Relaxed crystal structures

GdClF (R3m), relaxed in r2SCAN+rVV10:
{"group": "R3m", "cell": {"a": 3.644, "c": 15.566}, "sites": [["Gd", "3a", 0, 0, 0], ["F", "3a", 0, 0, 0.4031], ["Cl", "3a", 0, 0, 0.2136]]}

GdCCl (C2/m), relaxed in r2SCAN+rVV10:
{"group": "C2/m", "cell": {"a": 6.911, "b": 3.786, "c": 9.356, "beta": 95.22}, "sites": [["Gd", "4i", 0.1439, 0, 0.1616], ["C", "4i", 0.4265, 0, 0.041], ["Cl", "4i", 0.8227, 0, 0.3438]]}
